Relaxed structures from a DFT study of gaseous InCl(OH); name: chloro(hydroxo)indium

They can include metastable forms and fragments. An ion may have rearranged or come apart. Learned potentials proposed many of the starting structures.

The neutral form of InCl(OH) (1 Cl, 1 H, 1 In and 1 O atoms, doublet), relaxed in ωB97X-D3(BJ):
4
pbc="F F F"
In 0.351 0.308 -0.771
Cl -1.013 -0.992 -2.156
O 0.045 0.071 1.188
H 0.617 0.613 1.74

The cation of InCl(OH) (1 Cl, 1 H, 1 In and 1 O atoms, charge +1, singlet), relaxed in ωB97X-D3(BJ):
4
pbc="F F F"
In -0.201 -0.157 -0.469
Cl -0.668 -0.67 -2.548
O 0.016 0.215 1.367
H 0.853 0.611 1.65

The anion of InCl(OH) (1 Cl, 1 H, 1 In and 1 O atoms, charge -1, singlet), relaxed in ωB97X-D3(BJ):
4
pbc="F F F"
In 1.389 0.227 0.038
Cl -0.442 1.858 -0.802
O -0.043 -1.222 0.5
H -0.905 -0.863 0.265
